Relaxed structures: Im-3m Li(110) on R-3c Ti2O3(01-12)

10 cells of Li(110) on 3 of Ti2O3(01-12), with [3-31] along [20-2-1]; the film is strained by +1.5% and −3.9% in the plane and +1.0% along its normal. The learned potential PET-MAD placed the film on the substrate, for up to three pairs of terminations. DFT then relaxed up to 6 Å on each side of the interface, with the rest of the substrate held and the rest of the film rigid, and the same atoms of each slab alone.

The interface (Li50O72Ti48), relaxed in r2SCAN+rVV10:
170
Lattice="5.09 5.4497 0 -10.1801 5.4497 0 0 0 38.4" pbc="T T F"
O -5.918 3.56 6.92
O -0.828 3.56 6.92
O -6.804 6.284 6.927
O -1.714 6.284 6.927
O 3.377 6.284 6.927
O -5.918 9.01 6.92
Ti -2.346 2.543 7.487
Ti -5.285 5.265 7.493
Ti -0.195 5.265 7.493
Ti 4.895 5.265 7.493
Ti -7.436 7.992 7.487
Ti -2.346 7.992 7.487
O 0.976 1.378 7.974
O -3.517 4.102 7.98
O 1.573 4.102 7.98
O -4.115 6.828 7.974
O 0.975 6.828 7.974
O -3.517 9.552 7.98
Ti -5.109 2.956 8.703
Ti -0.019 2.956 8.703
Ti -7.615 5.683 8.71
Ti -2.525 5.683 8.71
Ti 2.565 5.683 8.71
Ti -5.109 8.406 8.703
O -1.748 2.046 9.291
O -5.888 4.769 9.292
O -0.798 4.769 9.292
O 4.292 4.769 9.292
O -6.838 7.496 9.291
O -1.748 7.496 9.291
O -4.293 2.864 10.609
O 0.797 2.864 10.609
O -8.431 5.59 10.611
O -3.341 5.59 10.611
O 1.749 5.59 10.611
O -4.293 8.313 10.609
Ti -2.573 1.969 11.11
Ti -5.062 4.691 11.111
Ti 0.028 4.691 11.111
Ti -7.663 7.418 11.11
Ti -2.573 7.418 11.11
Ti -5.062 10.141 11.111
O -0.944 0.87 11.788
O -6.691 3.595 11.788
O -1.601 3.594 11.788
O -6.034 6.319 11.788
O -0.944 6.319 11.788
O -6.691 9.044 11.788
Ti 0 2.497 12.49
Ti -7.635 5.222 12.49
Ti -2.545 5.222 12.49
Ti 2.545 5.222 12.49
Ti -5.09 7.947 12.49
Ti 0 7.947 12.49
O -4.289 4.342 12.956
O 0.801 4.342 12.956
O -8.436 7.067 12.956
O -3.346 7.067 12.956
O 1.744 7.067 12.956
O -4.289 9.792 12.956
O -0.801 2.499 14.332
O -6.834 5.224 14.332
O -1.744 5.224 14.332
O 3.346 5.224 14.332
O -5.891 7.949 14.332
O -0.801 7.949 14.332
Ti -2.545 1.619 14.797
Ti -5.09 4.344 14.797
Ti 0 4.344 14.797
Ti -7.635 7.069 14.797
Ti -2.545 7.069 14.797
Ti -5.09 9.793 14.797
O -3.49 3.248 15.496
O 1.593 3.236 15.493
O -9.237 5.969 15.476
O -4.143 5.976 15.475
O 0.941 5.963 15.481
O -3.483 8.689 15.487
Ti -0.017 2.13 16.182
Ti -7.631 4.876 16.179
Ti -2.533 4.875 16.209
Ti 2.544 4.865 16.186
Ti -5.097 7.599 16.185
Ti 0.005 7.604 16.194
O -0.816 3.942 16.649
O -1.74 1.237 16.663
O -5.925 3.957 16.668
O -6.818 6.697 16.672
O -1.703 6.677 16.661
O -5.9 9.424 16.668
O 0.865 2.167 17.987
O -8.489 4.914 17.993
O 1.649 4.898 18.017
O -3.531 4.953 17.957
O -4.212 7.639 18.004
O 0.87 7.656 18.022
Ti -5.142 3.941 18.527
Ti -0.073 3.929 18.513
Ti -7.656 6.688 18.531
Ti -2.478 6.677 18.502
Ti 2.556 6.653 18.515
Ti -5.067 9.396 18.522
O 4.159 5.56 19.244
O -6.681 8.294 19.213
O -6.064 5.573 19.284
O -1.648 2.843 19.445
O -1.608 8.298 19.438
O -0.907 5.572 19.529
Ti -2.643 4.533 19.666
Ti 0.04 1.762 19.766
Ti 2.513 4.447 19.773
Ti -7.737 4.47 19.786
Ti -5.051 7.161 19.773
Ti 0.139 7.176 19.812
O 0.834 3.528 20.346
O -3.383 6.286 20.32
O -4.234 3.539 20.424
O 1.776 6.242 20.438
O -8.429 6.285 20.46
O -4.298 8.99 20.453
Li -2.678 2.464 21.251
Li -0.27 4.752 21.369
Li -2.849 7.774 21.403
Li -9.53 5.265 21.631
Li 1.578 2.639 21.816
Li -3.982 5.461 21.858
Li -5.271 3.323 22.01
Li -6.977 6.041 21.981
Li -5.513 8.606 22.044
Li 2.257 5.684 22.207
Li -0.653 1.423 23.946
Li -1.655 6.813 24.041
Li -2.587 4.053 24.114
Li 3.43 4.165 24.308
Li -4.825 6.873 24.28
Li -3.533 9.576 24.263
Li 0.424 4.147 24.372
Li 1.212 6.994 24.438
Li -5.775 4.246 24.454
Li -7.84 6.946 24.523
Li -4.78 2.78 26.774
Li -1.726 2.78 26.774
Li 1.328 2.78 26.774
Li -9.87 5.505 26.774
Li -6.816 5.505 26.774
Li -3.762 5.505 26.774
Li -0.708 5.505 26.774
Li 2.346 5.505 26.774
Li -5.798 8.23 26.774
Li -2.744 8.23 26.774
Li -0.708 1.419 29.208
Li -5.798 4.144 29.208
Li -2.744 4.144 29.208
Li 0.31 4.144 29.208
Li 3.364 4.144 29.208
Li -7.834 6.869 29.208
Li -4.78 6.869 29.208
Li -1.726 6.869 29.208
Li 1.328 6.869 29.208
Li -3.762 9.594 29.208
Li -4.777 2.787 31.587
Li -1.723 2.787 31.587
Li 1.331 2.787 31.587
Li -9.867 5.512 31.587
Li -6.813 5.512 31.587
Li -3.759 5.512 31.587
Li -0.705 5.512 31.587
Li 2.349 5.512 31.587
Li -5.795 8.237 31.587
Li -2.741 8.237 31.587

The strained slab of Im-3m Li(110) alone (Li50), relaxed in r2SCAN+rVV10:
50
Lattice="5.09 5.4497 0 -10.1801 5.4497 0 0 0 23.04" pbc="T T F"
Li -4.764 2.634 6.709
Li -1.71 2.634 6.709
Li 1.345 2.634 6.709
Li -9.854 5.358 6.709
Li -6.8 5.358 6.709
Li -3.745 5.358 6.709
Li -0.692 5.358 6.709
Li 2.362 5.358 6.709
Li -5.782 8.083 6.709
Li -2.728 8.083 6.709
Li -0.692 1.267 9.088
Li -5.782 3.992 9.088
Li -2.728 3.992 9.088
Li 0.326 3.992 9.088
Li 3.38 3.992 9.088
Li -7.818 6.717 9.088
Li -4.764 6.717 9.088
Li -1.71 6.717 9.088
Li 1.344 6.717 9.088
Li -3.746 9.442 9.088
Li -4.766 2.626 11.517
Li -1.712 2.626 11.517
Li 1.342 2.626 11.517
Li -9.856 5.351 11.517
Li -6.802 5.351 11.517
Li -3.748 5.351 11.517
Li -0.694 5.351 11.517
Li 2.36 5.351 11.517
Li -5.784 8.075 11.517
Li -2.73 8.075 11.517
Li -0.694 1.265 13.951
Li -5.784 3.99 13.951
Li -2.73 3.99 13.951
Li 0.324 3.99 13.951
Li 3.378 3.99 13.951
Li -7.82 6.715 13.951
Li -4.766 6.715 13.951
Li -1.712 6.715 13.951
Li 1.342 6.715 13.951
Li -3.748 9.44 13.951
Li -4.763 2.633 16.331
Li -1.709 2.633 16.331
Li 1.345 2.633 16.331
Li -9.853 5.358 16.331
Li -6.799 5.358 16.331
Li -3.745 5.358 16.331
Li -0.691 5.358 16.331
Li 2.363 5.358 16.331
Li -5.781 8.083 16.331
Li -2.727 8.083 16.331
